Relaxed surfaces of CoAlNa2O4 (R-3m)

Miller indices refer to the conventional cell with roughly a = 2.9 Å, c = 31.2 Å. A slab's termination, or an adsorbate's site, needn't be the most stable one. Unless it was free, the lattice is the bulk crystal's, which may come from another functional.

A (01-18) slab (5 Al, 5 Co, 10 Na and 20 O atoms), relaxed in r2SCAN:
40
Lattice="2.8734 0 0 0 12.3739 0 0 0 23.564" pbc="T T F"
Na 1.437 5.331 7.336
Na 1.437 11.495 7.337
O 0 3.429 7.428
O 0 9.634 7.431
O 0 0.957 7.74
Al 1.437 2.277 7.75
O 0 7.131 7.743
Co 1.437 8.432 7.669
O 1.437 8.306 9.512
O 1.437 2.151 9.594
Na 0 10.165 9.626
Al 0 0.838 9.697
Na 0 4.027 9.689
Co 0 7.036 9.675
O 1.437 5.775 9.838
O 1.437 11.956 9.837
O 0 0.796 11.637
O 0 6.975 11.609
Na 1.437 2.627 11.813
Co 1.437 5.702 11.782
Na 1.437 8.776 11.751
Al 1.437 11.889 11.782
O 0 10.607 11.927
O 0 4.428 11.955
O 1.437 5.628 13.726
O 1.437 11.821 13.727
Na 0 1.238 13.938
Co 0 4.367 13.889
Na 0 7.376 13.875
Al 0 10.565 13.867
O 1.437 9.252 13.97
O 1.437 3.097 14.052
O 0 4.272 15.821
Al 1.437 9.126 15.814
O 0 10.446 15.824
Co 1.437 2.971 15.895
O 0 1.769 16.133
O 0 7.974 16.136
Na 1.437 6.072 16.228
Na 1.437 12.282 16.227

A (0 1 -1 11) slab (12 Al, 12 Co, 24 Na and 48 O atoms), relaxed in r2SCAN with the first 34 atoms held:
96
Lattice="5.7467 0 0 1.4367 13.8683 0 0 0 26.064" pbc="T T F"
Na 2.873 2.645 11.158
Na 5.747 2.645 11.158
O 1.437 4.394 11.585
O 4.31 4.394 11.585
Co 2.873 5.683 11.609
Co 5.747 5.683 11.609
O 1.437 6.971 11.633
O 4.31 6.971 11.633
Na 2.873 8.72 12.059
Na 5.747 8.72 12.059
O 1.437 10.5 12.513
O 4.31 10.5 12.513
Al 2.873 11.798 12.546
Al 5.747 11.798 12.546
O 1.437 13.096 12.578
O 4.31 13.096 12.578
Na 1.437 1.008 13.032
Na 4.31 1.008 13.032
O 2.873 2.757 13.459
O 5.747 2.757 13.459
Co 1.437 4.045 13.483
Co 4.31 4.045 13.483
O 2.873 5.334 13.507
O 5.747 5.334 13.507
Na 1.437 7.083 13.933
Na 4.31 7.083 13.933
O 2.873 8.863 14.387
O 5.747 8.863 14.387
Al 1.437 10.161 14.42
Al 4.31 10.161 14.42
O 2.873 11.459 14.452
O 5.747 11.459 14.452
Na 1.437 13.239 14.906
Na 4.31 13.239 14.906
Na 5.747 6.326 7.233
O 1.441 7.783 7.865
O 4.306 7.783 7.865
O 1.44 10.277 7.924
O 4.306 10.277 7.924
Co 2.873 9.038 7.983
Co 5.747 9.062 7.997
Na 2.873 12.078 8.089
Na 5.747 12.079 8.089
O 2.873 2.446 8.826
O 5.747 2.455 8.817
O 1.437 13.834 8.753
O 4.31 13.83 8.753
Al 1.437 1.253 8.962
Al 4.31 1.253 8.962
Na 1.468 4.288 9.186
Na 4.279 4.288 9.186
O 2.873 6.039 9.709
O 5.747 6.027 9.655
Co 1.444 7.323 9.73
Co 4.303 7.323 9.73
O 2.873 8.608 9.785
O 5.747 8.606 9.787
Na 1.438 10.411 10.169
Na 4.309 10.412 10.169
O 2.873 12.154 10.631
O 5.747 12.154 10.631
Al 1.437 13.408 10.678
Al 4.31 13.408 10.676
O 1.436 0.859 10.764
O 4.311 0.859 10.764
O 1.436 1.137 15.327
O 4.311 1.137 15.327
Co 2.873 2.416 15.359
Co 5.747 2.416 15.36
O 1.437 3.681 15.39
O 4.31 3.679 15.389
Na 2.879 5.387 15.798
Na 5.741 5.387 15.799
O 1.437 7.215 16.165
O 4.31 7.219 16.182
Al 2.887 8.536 16.302
Al 5.733 8.536 16.302
O 4.31 9.817 16.321
O 1.437 9.82 16.386
Na 2.903 11.596 16.85
Na 5.717 11.596 16.85
Co 1.437 0.737 17.131
Co 4.31 0.738 17.131
O 1.437 13.375 17.184
O 4.31 13.386 17.178
O 2.874 2.026 17.256
O 5.746 2.025 17.257
Na 1.437 3.733 17.929
Na 4.31 3.745 17.925
Al 1.437 6.757 17.952
Al 4.31 6.812 17.991
O 2.878 5.581 18.11
O 5.742 5.581 18.111
O 2.862 8.051 18.182
O 5.759 8.051 18.182
Na 1.437 9.535 18.857

A (01-15) slab (10 Al, 10 Co, 20 Na and 40 O atoms), relaxed in r2SCAN with the first 28 atoms held:
80
Lattice="5.7467 0 0 1.4367 11.2375 0 0 0 26.3837" pbc="T T F"
Co 2.873 8.482 11.447
Co 5.747 8.482 11.447
O 1.437 7.26 11.854
O 4.31 7.26 11.854
Na 2.873 5.469 12.035
Na 5.747 5.469 12.035
O 1.437 3.639 12.201
O 4.31 3.639 12.201
Al 2.873 2.404 12.604
Al 5.747 2.404 12.604
O 1.437 1.17 13.006
O 4.31 1.17 13.006
Na 1.437 10.578 13.172
Na 4.31 10.578 13.172
O 2.873 8.786 13.353
O 5.747 8.786 13.353
Co 1.437 7.564 13.76
Co 4.31 7.564 13.76
O 2.873 6.341 14.167
O 5.747 6.341 14.167
Na 1.437 4.55 14.348
Na 4.31 4.55 14.348
O 2.873 2.721 14.514
O 5.747 2.721 14.514
Al 1.437 1.486 14.916
Al 4.31 1.486 14.916
O 2.873 0.251 15.319
O 5.747 0.251 15.319
Na 5.747 6.692 6.677
O 1.41 5.243 7.505
O 4.336 5.243 7.505
Al 5.747 4.213 8.118
Al 2.873 4.286 8.079
Na 5.747 1.141 8.33
Na 2.873 1.154 8.326
O 1.438 2.947 8.394
O 4.309 2.946 8.394
O 2.874 10.611 8.75
O 5.746 10.602 8.729
Co 1.44 9.487 9.216
Co 4.307 9.488 9.216
Na 1.455 6.462 9.535
Na 4.291 6.463 9.535
O 2.873 8.245 9.54
O 5.747 8.227 9.51
O 5.747 4.544 9.933
O 2.873 4.556 9.915
Al 1.44 3.291 10.304
Al 4.307 3.291 10.304
O 2.874 2.083 10.708
O 5.747 2.078 10.708
Na 1.437 0.307 10.821
Na 4.31 0.305 10.811
O 1.433 9.699 11.052
O 4.314 9.699 11.052
Na 2.874 9.608 15.534
Na 5.746 9.607 15.534
O 1.437 7.881 15.665
O 4.31 7.881 15.664
Co 2.875 6.677 16.075
Co 5.745 6.677 16.075
O 1.437 5.469 16.494
O 4.31 5.467 16.498
O 4.31 1.747 16.863
O 1.437 1.773 16.933
Na 2.91 3.579 16.857
Na 5.71 3.579 16.857
Al 2.881 0.47 17.137
Al 5.74 0.47 17.137
O 2.873 10.649 17.68
O 5.747 10.642 17.683
O 2.881 7.028 17.963
O 5.739 7.027 17.963
Na 1.437 8.804 18.083
Na 4.31 8.807 18.089
Co 1.437 5.789 18.316
Co 4.31 5.763 18.33
O 2.859 4.696 18.826
O 5.761 4.696 18.826
Na 1.437 3.187 19.491

A (01-12) slab (10 Al, 10 Co, 20 Na and 40 O atoms), relaxed in r2SCAN:
80
Lattice="5.7467 0 0 0 10.5751 0 0 0 27.1166" pbc="T T F"
Na 4.314 7.026 7.147
Na 0.003 1.762 7.205
O 4.33 0.23 7.957
O 1.422 0.26 7.995
O 2.903 5.515 7.988
O 5.721 5.491 7.98
Al 1.447 4.682 8.732
Co 0.008 9.866 8.704
Co 2.869 9.888 8.689
Al 4.302 4.618 8.778
O 5.745 3.385 9.245
O 2.87 3.449 9.321
O 1.446 8.749 9.317
O 4.304 8.699 9.266
Na 1.48 1.707 9.722
Na 4.262 1.688 9.704
Na 0.033 7.055 9.743
Na 2.843 7.056 9.751
O 2.882 10.51 10.438
O 5.739 10.509 10.439
O 1.421 5.274 10.486
O 4.325 5.266 10.503
Al 0.001 4.119 11.125
Al 2.871 4.124 11.123
Co 1.438 9.423 11.107
Co 4.31 9.407 11.097
O 1.433 3.01 11.751
O 4.312 3.006 11.753
O 0.003 8.316 11.755
O 2.872 8.315 11.757
Na 2.874 1.265 12.304
Na 5.745 1.265 12.293
Na 1.435 6.608 12.323
Na 4.312 6.611 12.32
O 0.001 4.841 12.914
O 2.872 4.844 12.907
O 1.437 10.125 12.907
O 4.31 10.119 12.892
Al 1.437 3.726 13.558
Al 4.31 3.726 13.558
Co 0 9.014 13.558
Co 2.873 9.013 13.559
O 0.001 2.608 14.21
O 2.872 2.611 14.203
O 1.437 7.903 14.21
O 4.31 7.908 14.225
Na 1.438 0.844 14.794
Na 4.308 0.841 14.796
Na 2.875 6.187 14.824
Na 5.746 6.188 14.813
O 1.44 4.442 15.366
O 4.308 4.446 15.364
O 0.002 9.712 15.36
O 2.871 9.711 15.362
Al 0.002 3.329 15.993
Al 2.872 3.333 15.992
Co 1.435 8.604 16.01
Co 4.31 8.62 16.019
O 1.452 2.178 16.631
O 4.295 2.186 16.614
O 2.881 7.518 16.677
O 5.738 7.517 16.679
Na 0.03 0.397 17.365
Na 2.841 0.397 17.373
Na 1.393 5.745 17.395
Na 4.358 5.764 17.412
O 0.004 4.003 17.796
O 1.427 9.278 17.799
O 2.875 4.067 17.871
O 4.316 9.328 17.85
Al 4.318 2.834 18.339
Al 1.426 2.77 18.384
Co 0.005 8.139 18.428
Co 2.865 8.161 18.412
O 5.717 1.937 19.128
O 2.899 1.962 19.136
O 1.451 7.193 19.122
O 4.29 7.222 19.16
Na 2.87 5.69 19.912
Na 4.307 0.426 19.97
